Relaxed structures from a DFT study of an O vacancy in amorphous In-Ga oxide (In:Ga = 3:1)

They can include metastable forms and reference structures, such as a clean host or a free molecule. Learned potentials proposed many of the starting structures, and made any amorphous part.

A periodic cell (Ga18In54O107, charge +2), relaxed in HSE06:
179
Lattice="13.272 0 0 0 13.272 0 0 0 13.272" pbc="T T T"
O 8.633 7.414 0.049
O 8.036 12.856 0.065
O 5.861 2.392 0.18
O 5.321 12.906 0.198
O 8.55 4.833 0.266
O 9.029 9.942 0.306
O 3.258 2.306 0.425
O 3.664 5.181 0.389
O 11.469 2.701 0.493
O 1.017 6.887 0.518
O 4.041 10.387 0.723
In 12.225 0.49 0.824
O 5.865 7.326 0.833
Ga 12.739 10.652 0.938
In 9.569 11.79 1.011
Ga 7.41 6.163 1.099
In 12.727 4.207 1.19
In 6.907 0.799 1.299
O 11.316 5.806 1.322
In 9.687 2.706 1.517
In 4.703 3.71 1.484
In 12.545 7.567 1.45
O 1.49 3.971 1.605
Ga 9.107 8.603 1.595
In 4.266 12.114 1.916
In 2.034 1.866 2.038
O 6.449 4.731 1.98
O 11.403 11.374 1.977
In 2.255 5.961 2.097
In 4.85 8.78 2.081
O 0.096 9.457 2.212
O 10.822 8.431 2.28
O 0.31 0.736 2.412
O 10.695 1.013 2.451
O 3.022 7.926 2.505
O 8.027 1.92 2.643
O 8.494 6.862 2.571
Ga 10.108 5.888 2.712
O 8.447 12.251 2.725
O 5.778 0.023 2.907
O 9.381 4.227 2.928
O 7.958 9.319 2.94
O 2.938 0.061 3
O 3.733 2.76 3.065
O 12.271 3.687 3.12
O 0.452 6.649 3.174
O 5.028 10.621 3.286
In 7.47 3.769 3.548
O 3.744 5.354 3.516
In 7.029 11.088 3.577
O 5.812 7.827 3.732
In 11.649 10.096 3.652
In 12.179 1.776 3.812
In 1.51 8.668 3.77
O 2.134 10.744 3.868
In 9.175 0.426 4.005
In 1.107 12.66 4.032
Ga 7.629 7.837 4.129
In 4.774 1.305 4.227
O 10.826 6.13 4.424
In 12.858 5.106 4.455
Ga 3.419 3.913 4.68
O 12.572 11.776 4.745
O 5.981 3.088 4.772
In 4.405 6.844 4.847
O 0.527 1.166 4.965
O 1.546 4.299 5.005
O 13.136 9.108 5.077
O 10.426 9.28 5.096
In 3.682 11.314 5.101
O 10.799 1.046 5.169
O 7.873 6.122 5.182
O 7.801 1.02 5.437
O 2.577 7.67 5.492
O 9.762 11.938 5.455
O 3.349 2.266 5.597
Ga 9.553 5.374 5.598
O 9.089 3.631 5.691
O 7.117 11.102 5.677
O 4.717 13.033 5.695
O 7.954 8.724 5.79
O 12.215 3.535 5.959
In 11.533 7.785 5.957
Ga 9.113 10.275 6.021
Ga 11.38 12.629 6.086
O 3.865 5.12 6.239
O 13.039 6.325 6.227
Ga 0.296 10.534 6.224
O 1.683 11.858 6.211
In 0.95 2.626 6.295
O 4.282 9.945 6.43
In 7.29 2.824 6.539
In 1.835 5.82 6.521
In 6.722 12.973 6.495
O 5.517 7.376 6.583
In 10.475 2.34 6.838
In 6.246 9.367 6.8
Ga 7.026 6.364 6.862
O 10.353 6.171 7.062
O 12.242 11.308 7.279
In 3.891 1.392 7.427
O 6.533 4.628 7.378
In 2.988 8.717 7.433
O 11.585 0.628 7.509
O 5.971 1.512 7.613
In 12.223 4.931 7.689
O 1.121 9.628 7.716
O 0.99 4.196 7.804
O 1.723 1.415 7.874
Ga 4.741 4.638 7.861
O 11.438 8.547 7.949
O 9.392 10.366 7.89
O 8.67 2.223 8.128
In 1.535 12.61 8.12
O 1.939 6.989 8.205
O 7.785 7.071 8.367
O 3.816 3.208 8.479
O 11.04 3.5 8.484
Ga 11.223 10.374 8.53
O 7.084 12.563 8.491
O 3.574 12.802 8.452
O 6.01 10.094 8.709
In 0.15 8.095 8.847
In 9.854 7.155 8.92
O 4.874 5.797 9.288
O 12.183 6.35 9.269
In 5.181 11.958 9.291
In 7.182 1.352 9.424
In 1.9 3.111 9.382
O 3.769 8.548 9.37
In 11.801 0.427 9.507
In 8.71 11.598 9.459
O 10.797 11.825 9.702
In 9.566 3.55 9.874
In 3.048 6.615 10.001
O 0.514 12.494 9.974
In 6.821 6.119 10.085
Ga 5.31 9.137 10.139
O 12.41 9.623 10.086
O 0.075 1.919 10.165
O 8.933 5.732 10.37
O 7.585 3.156 10.464
O 9.827 8.559 10.595
O 8.324 0.07 10.702
O 5.604 0.372 10.684
O 1.991 4.857 10.657
O 1.017 7.476 10.74
O 10.589 1.61 10.791
O 6.482 8.027 10.99
O 7.681 10.697 11.009
O 2.776 2.194 11.124
In 13.04 5.782 11.094
O 4.895 10.781 11.102
O 11.035 4.402 11.266
In 1.352 0.638 11.433
Ga 11.452 8.682 11.436
In 0.177 10.928 11.364
In 12.163 2.716 11.754
O 3.707 7.392 11.909
In 8.176 8.918 11.889
O 1.999 10.08 11.893
In 6.69 12.23 11.931
Ga 9.405 0.725 12.048
O 6.149 5.334 11.996
O 2.948 12.778 12.118
O 11.661 7.024 12.176
In 4.342 1.15 12.255
In 9.921 5.854 12.344
Ga 3.507 11.04 12.333
In 7.272 3.568 12.454
O 0.187 4.327 12.483
In 1.882 8.159 12.504
In 2.236 3.834 12.577
Ga 4.897 6.39 12.83
O 12.414 9.521 12.775
O 0.36 1.559 12.938
O 10.676 13 12.949
O 8.694 2.109 13.045
O 0.112 12.019 13.183

A periodic cell (Ga18In54O107, charge +2), relaxed in r2SCAN:
179
Lattice="13.272 0 0 0 13.272 0 0 0 13.272" pbc="T T T"
O 0.756 1.683 0.032
O 8.717 7.398 0.121
In 2.214 8.618 0.087
O 5.926 2.46 0.184
O 0.997 6.813 0.243
O 3.389 2.358 0.345
O 11.441 2.611 0.297
O 5.184 12.955 0.282
O 8.471 4.816 0.361
O 3.683 5.205 0.419
O 9.098 9.913 0.38
In 12.274 0.596 0.697
O 3.531 10.454 0.678
Ga 12.809 10.714 0.783
O 5.963 7.264 0.853
In 9.655 11.762 1.035
In 12.677 4.08 1.086
Ga 7.406 6.109 1.231
In 6.886 0.831 1.265
O 11.313 5.749 1.307
In 12.546 7.538 1.28
O 6.216 10.458 1.32
O 1.446 3.995 1.442
In 9.684 2.711 1.457
In 4.74 3.727 1.485
O 0.542 9.334 1.53
Ga 9.205 8.597 1.687
In 2.018 1.751 1.832
In 2.249 5.931 1.959
In 5.053 8.829 2.02
O 11.553 11.343 1.977
In 4.27 11.976 1.98
O 3.038 8.006 2.115
O 6.427 4.76 2.189
O 10.972 8.472 2.295
O 10.704 1.034 2.399
O 0.278 0.642 2.453
O 8.58 6.854 2.619
O 8.042 1.887 2.672
O 8.497 12.249 2.682
Ga 10.164 5.841 2.767
O 9.457 4.182 2.908
O 5.835 13.226 2.934
O 2.969 0.058 3.023
O 3.652 2.756 3.028
O 12.329 3.648 3.112
O 0.484 6.692 3.089
O 8.196 9.333 3.142
In 6.95 11.064 3.364
O 3.653 5.378 3.479
In 7.545 3.726 3.624
In 1.513 8.687 3.617
O 4.86 10.596 3.551
O 5.88 7.79 3.688
In 12.199 1.703 3.784
In 11.366 10.311 3.794
In 9.159 0.443 3.962
O 2.039 10.726 3.959
In 1.129 12.695 4.049
In 4.686 1.251 4.17
Ga 7.694 7.809 4.155
In 12.876 5.085 4.453
O 10.85 6.057 4.538
Ga 3.365 3.897 4.625
O 5.967 2.981 4.771
In 4.427 6.829 4.79
O 12.62 11.813 4.808
O 13.064 9.179 4.862
O 1.496 4.287 5.029
O 10.289 9.048 5.042
O 0.492 1.162 5.06
O 10.832 0.95 5.161
O 7.932 6.088 5.198
In 3.659 11.322 5.191
O 9.927 11.67 5.173
O 2.575 7.71 5.35
O 9.041 3.545 5.522
O 8.014 0.956 5.627
O 3.29 2.281 5.619
Ga 9.563 5.278 5.721
O 7.185 11.071 5.657
In 11.701 7.807 5.801
O 4.736 13.087 5.753
O 7.841 8.589 5.875
Ga 9.006 10.15 5.897
Ga 11.331 12.555 6.105
O 12.132 3.482 6.214
O 3.87 5.126 6.176
Ga 0.308 10.559 6.159
O 13.008 6.253 6.289
O 1.715 11.885 6.306
In 1.017 2.595 6.379
In 7.247 2.852 6.514
In 1.847 5.847 6.502
In 6.752 12.935 6.546
O 5.412 7.415 6.578
O 4.294 10.089 6.656
In 10.456 2.262 6.815
Ga 7.013 6.49 6.803
In 6.221 9.405 6.889
O 12.119 11.15 7.214
O 6.57 4.736 7.349
In 4 1.428 7.427
In 3.004 8.698 7.392
O 10.131 5.621 7.455
O 1.036 9.445 7.513
O 11.229 0.458 7.615
O 6.093 1.496 7.652
O 1.071 4.213 7.844
Ga 4.778 4.816 7.827
O 11.35 8.312 7.841
O 9.311 10.089 7.761
In 12.232 4.818 7.942
O 1.822 1.499 8.025
O 8.76 2.549 8.078
O 2.093 6.966 8.2
In 1.722 12.668 8.227
O 7.604 7.26 8.355
Ga 11.143 10.19 8.45
O 4.043 3.279 8.466
O 3.784 12.85 8.494
O 7.291 12.671 8.625
In 9.662 7.318 8.782
In 0.17 7.963 8.797
O 6.298 10.234 8.852
O 11.32 3.308 9.143
O 4.797 5.946 9.284
O 3.877 8.735 9.341
In 2.214 3.408 9.39
In 8.426 11.065 9.38
In 7.371 1.451 9.459
O 12.397 6.223 9.482
In 11.139 0.158 9.635
In 9.337 3.999 9.564
In 5.363 12.195 9.577
O 10.494 11.477 9.701
O 12.336 9.51 9.898
O 0.645 12.405 9.939
In 6.725 6.178 10.095
In 3.08 6.942 10.199
Ga 5.375 9.26 10.192
O 7.415 3.394 10.307
O 8.891 5.986 10.323
O 9.237 0.798 10.438
O 9.712 8.69 10.495
O 1.17 7.804 10.668
O 5.845 0.609 10.758
O 2.155 5.036 10.833
O 12.409 1.118 10.943
O 2.429 2.222 11.054
O 6.473 8.09 11.054
In 0.166 10.814 11.167
O 4.897 10.837 11.238
Ga 11.343 8.737 11.337
O 7.673 10.745 11.262
In 11.807 3.004 11.356
In 0.199 6.175 11.409
In 1.13 0.564 11.56
O 10.082 4.013 11.559
O 1.936 10.066 11.85
O 2.99 12.918 11.85
O 6.098 5.359 11.973
In 8.2 8.863 11.994
Ga 9.149 0.554 12.229
In 4.424 1.192 12.203
O 13.209 4.296 12.25
O 11.623 7.122 12.213
O 3.735 7.638 12.152
Ga 3.302 11.186 12.251
In 7.324 3.608 12.358
In 9.885 5.879 12.421
In 2.11 3.748 12.595
O 12.099 9.861 12.555
In 6.429 11.424 12.768
Ga 4.888 6.423 12.867
O 0.154 12.151 13.034
O 10.634 13.018 12.953
O 8.538 2.018 13.13
O 7.966 12.761 13.249

A periodic cell (Ga18In54O107, charge +2), relaxed in HSE06:
179
Lattice="13.272 0 0 0 13.272 0 0 0 13.272" pbc="T T T"
O 0.766 1.641 0.031
O 8.753 7.439 0.103
In 2.222 8.633 0.095
O 5.929 2.441 0.212
O 3.388 2.36 0.307
O 11.478 2.594 0.325
O 8.421 4.874 0.316
O 1.004 6.837 0.253
O 5.194 12.928 0.28
O 3.695 5.198 0.433
O 9.068 9.946 0.39
In 12.296 0.573 0.7
O 3.516 10.483 0.675
Ga 12.79 10.69 0.784
O 5.958 7.24 0.857
In 12.681 4.081 1.096
In 9.652 11.77 1.056
In 6.883 0.817 1.28
O 11.348 5.75 1.333
Ga 7.385 6.096 1.263
In 12.564 7.534 1.309
O 6.196 10.438 1.318
O 1.447 4.001 1.417
In 9.72 2.632 1.467
In 4.732 3.713 1.482
O 0.543 9.334 1.541
Ga 9.213 8.598 1.667
In 2.027 1.734 1.805
In 2.26 5.939 1.939
In 5.066 8.807 2.032
O 11.542 11.317 1.986
In 4.275 11.968 1.984
O 3.046 8.021 2.114
O 6.425 4.718 2.197
O 10.976 8.483 2.271
O 10.731 1 2.419
O 0.293 0.642 2.455
O 8.58 6.836 2.609
O 8.076 1.831 2.674
O 8.49 12.229 2.701
O 9.448 4.152 2.842
Ga 10.155 5.813 2.751
O 5.813 13.244 2.921
O 2.963 0.051 3.001
O 3.638 2.758 3.009
O 12.354 3.645 3.13
O 0.511 6.698 3.083
O 8.179 9.307 3.122
In 6.951 11.038 3.362
O 3.615 5.387 3.495
In 7.566 3.663 3.592
In 1.529 8.698 3.63
O 4.87 10.603 3.553
O 5.87 7.764 3.693
In 12.219 1.698 3.781
In 11.387 10.303 3.805
In 9.178 0.402 3.984
O 2.046 10.735 3.989
In 1.136 12.7 4.052
In 4.675 1.26 4.162
Ga 7.69 7.805 4.159
In 12.898 5.13 4.41
O 10.853 6.041 4.508
Ga 3.316 3.899 4.617
O 6.02 2.928 4.751
In 4.415 6.823 4.806
O 12.636 11.811 4.816
O 13.07 9.177 4.866
O 0.515 1.174 5.048
O 1.467 4.277 5.056
O 10.307 9.057 5.053
O 10.856 0.94 5.152
O 7.962 6.133 5.222
In 3.67 11.329 5.197
O 9.942 11.669 5.163
O 2.575 7.711 5.352
O 9.03 3.566 5.504
O 3.329 2.291 5.599
O 7.18 11.105 5.648
O 8.075 0.953 5.667
Ga 9.576 5.29 5.711
O 4.744 13.087 5.734
In 11.702 7.813 5.824
O 7.829 8.639 5.857
Ga 9.011 10.163 5.895
Ga 11.336 12.547 6.111
O 3.843 5.139 6.181
Ga 0.313 10.563 6.169
O 12.104 3.434 6.286
O 12.999 6.246 6.255
O 1.717 11.879 6.335
In 0.95 2.602 6.399
In 7.252 2.866 6.51
In 1.827 5.848 6.514
In 6.75 12.963 6.531
O 5.432 7.425 6.566
O 4.283 10.067 6.636
In 10.409 2.233 6.784
Ga 7.015 6.49 6.809
In 6.214 9.426 6.87
O 12.115 11.147 7.215
O 6.547 4.737 7.316
In 3.996 1.463 7.418
O 10.173 5.655 7.42
In 2.995 8.7 7.399
O 1.028 9.421 7.505
O 11.182 0.451 7.619
O 6.091 1.518 7.636
Ga 4.769 4.835 7.822
O 9.305 10.136 7.754
O 1.049 4.222 7.851
O 11.335 8.322 7.853
O 1.823 1.509 7.991
In 12.208 4.807 7.955
O 8.762 2.572 8.084
O 2.099 6.97 8.197
In 1.74 12.696 8.23
O 7.629 7.24 8.355
O 4.023 3.303 8.461
Ga 11.132 10.197 8.455
O 3.794 12.883 8.478
O 7.263 12.686 8.617
In 9.676 7.284 8.789
In 0.175 7.971 8.807
O 6.283 10.253 8.832
O 11.326 3.342 9.22
O 4.806 5.964 9.276
O 3.883 8.735 9.342
In 2.205 3.445 9.383
In 8.411 11.098 9.363
In 7.352 1.449 9.452
O 12.422 6.231 9.462
In 11.095 0.172 9.634
In 9.341 3.952 9.634
In 5.347 12.211 9.573
O 10.476 11.487 9.697
O 12.346 9.525 9.899
O 0.697 12.394 9.951
In 6.722 6.215 10.1
In 3.083 6.955 10.202
Ga 5.381 9.28 10.181
O 8.884 5.951 10.312
O 9.206 0.78 10.45
O 7.435 3.341 10.35
O 9.735 8.655 10.493
O 5.815 0.623 10.742
O 1.169 7.793 10.663
O 2.165 5.051 10.839
O 12.38 1.104 10.94
O 2.334 2.252 11.024
O 6.495 8.122 11.041
In 0.172 10.818 11.178
O 7.672 10.754 11.248
O 4.898 10.855 11.231
Ga 11.369 8.714 11.326
In 11.823 3.001 11.379
In 0.201 6.172 11.405
In 1.121 0.573 11.538
O 10.107 4.016 11.612
O 6.066 5.348 11.934
O 1.938 10.072 11.859
O 2.984 12.937 11.857
In 8.233 8.887 11.976
Ga 9.134 0.56 12.243
In 4.445 1.161 12.23
O 11.626 7.093 12.187
O 3.73 7.626 12.162
O 13.215 4.299 12.255
Ga 3.3 11.203 12.251
In 7.303 3.609 12.381
In 9.864 5.896 12.403
O 12.107 9.841 12.547
In 2.1 3.745 12.58
In 6.443 11.405 12.777
Ga 4.886 6.41 12.863
O 0.126 12.128 13.039
O 10.613 13.042 12.996
O 8.546 2.033 13.141
O 7.953 12.767 13.261

A periodic cell (Ga18In54O107, charge +2), relaxed in r2SCAN:
179
Lattice="13.272 0 0 0 13.272 0 0 0 13.272" pbc="T T T"
O 8.564 7.268 0.016
O 0.106 12.049 0.005
O 5.787 2.448 0.173
O 5.227 13.023 0.23
O 8.591 4.665 0.307
O 9.098 9.79 0.285
O 3.214 2.302 0.435
O 11.349 2.648 0.416
O 3.652 5.193 0.374
O 1.025 6.659 0.397
O 7.729 12.413 0.541
O 4.039 10.391 0.711
In 12.178 0.477 0.836
O 5.842 7.347 0.835
Ga 12.772 10.588 0.967
In 9.577 11.67 0.983
Ga 7.354 6.109 1.07
In 6.891 0.906 1.248
In 12.715 4.077 1.178
O 11.254 5.611 1.188
In 12.499 7.416 1.268
In 9.617 2.887 1.511
In 4.66 3.743 1.527
O 1.482 3.92 1.642
Ga 9.025 8.508 1.603
O 0.361 9.178 1.71
In 4.309 12.111 1.917
O 6.43 4.732 1.988
O 11.425 11.294 1.994
In 2.05 1.835 2.086
In 2.22 5.926 2.092
In 4.825 8.785 2.082
O 10.693 7.965 2.205
O 0.301 0.708 2.424
O 10.659 1.087 2.453
O 2.998 7.887 2.498
O 8.344 6.857 2.572
O 7.982 2.033 2.677
Ga 10.14 6.084 2.666
O 7.915 9.339 2.935
O 9.389 4.383 2.99
O 5.985 13.189 2.961
O 3.022 0.045 3.063
O 3.782 2.689 3.09
O 12.228 3.642 3.114
O 0.39 6.612 3.118
O 8.979 11.963 3.091
O 5.045 10.621 3.3
O 3.741 5.28 3.49
In 7.07 11.193 3.544
In 1.373 8.676 3.639
In 7.468 3.958 3.657
O 2.081 10.732 3.748
O 5.752 7.834 3.754
In 9.095 0.635 3.931
In 12.155 1.748 3.854
In 10.864 10.882 3.943
In 1.102 12.65 4.025
Ga 7.564 7.836 4.117
In 4.864 1.259 4.262
In 12.839 5.078 4.434
O 10.834 6.165 4.434
Ga 3.421 3.853 4.702
O 5.972 3.11 4.809
In 4.338 6.82 4.825
O 12.498 11.935 4.791
O 0.533 1.171 4.971
O 1.535 4.251 5.002
O 10.231 9.243 5.008
In 3.652 11.279 5.023
O 7.801 6.022 5.135
O 13.126 9.161 5.055
O 10.717 1.033 5.207
O 7.729 0.97 5.442
O 2.516 7.655 5.465
O 3.372 2.202 5.606
Ga 9.546 5.367 5.557
O 9.044 3.616 5.689
O 7.21 11.021 5.707
O 9.899 11.799 5.707
O 4.754 12.956 5.696
In 11.565 7.847 5.787
O 12.173 3.54 5.949
O 7.878 8.559 5.867
O 1.686 11.847 6.125
O 3.838 5.085 6.239
O 13.023 6.329 6.196
Ga 9.015 10.151 6.168
Ga 0.302 10.515 6.213
Ga 11.439 12.729 6.224
In 0.903 2.61 6.338
O 4.258 9.946 6.404
In 1.807 5.811 6.506
In 7.242 2.796 6.578
O 5.432 7.316 6.611
In 6.725 12.888 6.551
In 10.456 2.393 6.846
Ga 6.999 6.356 6.842
In 6.176 9.307 6.827
O 10.309 6.162 7.05
O 6.515 4.621 7.438
In 2.967 8.695 7.395
O 12.362 11.392 7.371
O 11.7 0.762 7.526
In 3.857 1.339 7.451
O 5.955 1.439 7.655
In 12.183 5.001 7.688
O 0.946 4.204 7.813
O 11.496 8.588 7.805
O 1.16 9.715 7.754
O 1.69 1.362 7.894
Ga 4.704 4.636 7.881
O 9.362 10.207 8.017
In 1.479 12.512 8.104
O 8.659 2.206 8.151
O 1.89 6.994 8.203
O 7.735 7.073 8.363
O 3.793 3.184 8.483
O 11.043 3.529 8.504
Ga 11.244 10.376 8.515
O 3.531 12.737 8.461
O 7.126 12.53 8.562
O 6.011 10.086 8.738
In 0.134 8.133 8.837
In 9.825 7.177 8.874
O 4.815 5.771 9.337
O 12.129 6.414 9.303
O 3.744 8.562 9.349
In 5.158 11.948 9.34
In 1.871 3.12 9.383
In 11.822 0.443 9.518
In 7.191 1.29 9.476
In 8.687 11.506 9.56
O 10.76 11.871 9.652
In 9.527 3.635 9.844
In 2.994 6.666 10.031
O 12.344 9.63 10.039
O 0.453 12.505 9.997
In 6.79 6.087 10.074
O 0.059 1.935 10.155
Ga 5.269 9.127 10.162
O 8.901 5.716 10.384
O 7.582 3.11 10.489
O 9.76 8.528 10.563
O 5.595 0.346 10.717
O 1.94 4.889 10.656
O 10.544 1.651 10.767
O 1.007 7.552 10.776
O 8.267 13.262 10.889
O 6.41 7.98 11.002
O 2.738 2.216 11.125
In 13.067 5.834 11.126
O 7.626 10.64 11.099
O 4.857 10.76 11.141
O 11.048 4.455 11.238
Ga 11.364 8.721 11.415
In 0.067 10.972 11.396
In 1.317 0.641 11.451
In 12.152 2.748 11.716
O 3.687 7.463 11.932
In 8.118 8.819 11.901
O 1.896 10.093 11.946
Ga 9.463 0.785 12.022
O 6.187 5.365 12.067
In 6.646 12.177 12.062
O 2.924 12.772 12.066
In 4.293 1.183 12.232
O 11.693 7.116 12.264
Ga 3.429 11.028 12.335
In 9.97 5.809 12.427
In 7.237 3.541 12.454
O 0.163 4.298 12.476
In 2.219 3.858 12.592
In 1.854 8.183 12.632
O 12.076 9.81 12.681
Ga 4.875 6.428 12.823
O 0.298 1.569 12.945
O 10.593 12.963 12.957
O 8.505 1.875 13.173

A periodic cell (Ga18In54O107, charge +2), relaxed in HSE06:
179
Lattice="13.272 0 0 0 13.272 0 0 0 13.272" pbc="T T T"
O 8.548 7.289 0.007
O 0.071 12.013 0.018
O 5.792 2.442 0.163
O 5.23 13.012 0.211
O 8.576 4.691 0.288
O 9.064 9.808 0.296
O 3.207 2.294 0.426
O 11.373 2.652 0.431
O 3.647 5.176 0.382
O 1.03 6.713 0.431
O 7.753 12.472 0.481
O 4.047 10.405 0.721
In 12.187 0.465 0.831
O 5.815 7.334 0.843
Ga 12.739 10.563 0.987
In 9.552 11.679 0.996
Ga 7.347 6.112 1.069
In 6.892 0.911 1.238
In 12.719 4.081 1.188
O 11.283 5.617 1.21
In 12.51 7.415 1.328
In 9.636 2.858 1.502
In 4.659 3.726 1.511
O 1.483 3.922 1.627
Ga 9.011 8.505 1.595
O 0.293 9.192 1.824
In 4.325 12.123 1.916
O 6.423 4.714 1.97
O 11.375 11.251 1.999
In 2.058 1.836 2.087
In 2.215 5.935 2.106
In 4.808 8.783 2.094
O 10.67 7.948 2.19
O 0.314 0.711 2.413
O 10.675 1.071 2.454
O 2.99 7.897 2.538
O 8.331 6.844 2.567
O 8.01 2.005 2.66
Ga 10.133 6.078 2.662
O 7.914 9.327 2.943
O 5.968 13.217 2.937
O 3.011 0.041 3.038
O 9.39 4.365 2.952
O 3.778 2.702 3.081
O 12.267 3.625 3.129
O 0.397 6.593 3.137
O 8.937 11.974 3.078
O 5.057 10.631 3.291
O 3.709 5.295 3.515
In 7.487 3.926 3.61
In 7.07 11.173 3.564
In 1.372 8.691 3.672
In 12.166 1.727 3.838
O 5.737 7.833 3.757
O 2.082 10.747 3.807
In 9.111 0.62 3.936
In 10.887 10.87 3.954
In 1.108 12.659 4.04
Ga 7.551 7.831 4.12
In 4.874 1.273 4.248
In 12.827 5.072 4.443
O 10.831 6.156 4.432
Ga 3.393 3.861 4.705
O 6.029 3.085 4.775
In 4.324 6.828 4.834
O 12.495 11.969 4.768
O 0.557 1.196 4.955
O 1.521 4.238 5.035
O 10.258 9.251 5.036
In 3.666 11.286 5.034
O 7.82 6.057 5.149
O 13.136 9.165 5.093
O 10.729 1.048 5.202
O 7.766 0.964 5.455
O 2.512 7.644 5.49
O 3.437 2.211 5.594
Ga 9.546 5.384 5.568
O 9.055 3.635 5.694
O 7.201 11.047 5.71
O 9.899 11.804 5.665
O 4.772 12.953 5.663
In 11.57 7.848 5.816
O 7.864 8.604 5.854
O 12.165 3.547 5.973
O 3.823 5.091 6.246
O 13.015 6.319 6.198
Ga 9.016 10.165 6.164
O 1.671 11.852 6.175
Ga 11.436 12.727 6.213
Ga 0.317 10.505 6.262
In 0.852 2.618 6.354
O 4.238 9.92 6.385
In 1.796 5.807 6.516
In 6.724 12.909 6.545
In 7.259 2.797 6.558
O 5.444 7.323 6.598
In 10.445 2.393 6.846
Ga 6.994 6.351 6.842
In 6.162 9.318 6.81
O 10.318 6.181 7.053
In 3.872 1.382 7.448
O 6.505 4.612 7.396
In 2.958 8.685 7.406
O 12.328 11.372 7.35
O 11.673 0.751 7.531
O 5.963 1.455 7.644
In 12.175 4.999 7.693
O 0.93 4.202 7.828
O 11.488 8.577 7.837
O 1.153 9.675 7.774
O 1.701 1.392 7.879
Ga 4.71 4.641 7.87
O 9.366 10.248 8.007
O 8.651 2.209 8.142
In 1.515 12.566 8.118
O 1.888 6.98 8.211
O 7.745 7.046 8.362
O 3.559 12.781 8.449
O 3.79 3.202 8.487
O 11.007 3.549 8.49
Ga 11.241 10.373 8.524
O 7.12 12.542 8.553
O 5.97 10.106 8.709
In 0.128 8.116 8.848
In 9.821 7.162 8.884
O 4.837 5.771 9.326
O 12.136 6.394 9.306
O 3.752 8.534 9.342
In 5.163 11.968 9.339
In 1.875 3.131 9.386
In 11.822 0.435 9.517
In 7.196 1.301 9.461
In 8.693 11.537 9.548
O 10.764 11.872 9.658
In 9.529 3.631 9.855
In 3.008 6.637 10.013
O 0.47 12.493 9.993
O 0.058 1.931 10.145
In 6.791 6.119 10.085
Ga 5.266 9.142 10.143
O 12.356 9.632 10.053
O 8.897 5.716 10.385
O 7.606 3.091 10.502
O 9.771 8.52 10.567
O 5.601 0.353 10.714
O 1.959 4.877 10.666
O 10.567 1.629 10.778
O 0.997 7.517 10.764
O 8.275 0.009 10.868
O 6.43 8.016 10.98
O 2.738 2.21 11.123
In 13.048 5.816 11.128
O 7.632 10.662 11.078
O 4.844 10.768 11.121
O 11.028 4.428 11.256
In 1.322 0.646 11.426
Ga 11.383 8.697 11.411
In 0.086 10.958 11.412
In 12.154 2.737 11.721
O 3.679 7.418 11.916
In 8.132 8.848 11.889
Ga 9.461 0.783 12.026
O 6.175 5.364 12.05
O 1.908 10.081 11.963
In 6.658 12.199 12.037
O 2.91 12.768 12.057
In 4.284 1.166 12.232
O 11.674 7.08 12.239
Ga 3.438 11.031 12.343
In 9.953 5.814 12.416
In 7.236 3.548 12.452
O 0.167 4.293 12.474
In 2.218 3.853 12.594
In 1.856 8.155 12.574
O 12.141 9.737 12.691
Ga 4.864 6.406 12.832
O 0.271 1.53 12.906
O 10.579 12.97 12.985
O 8.521 1.903 13.162
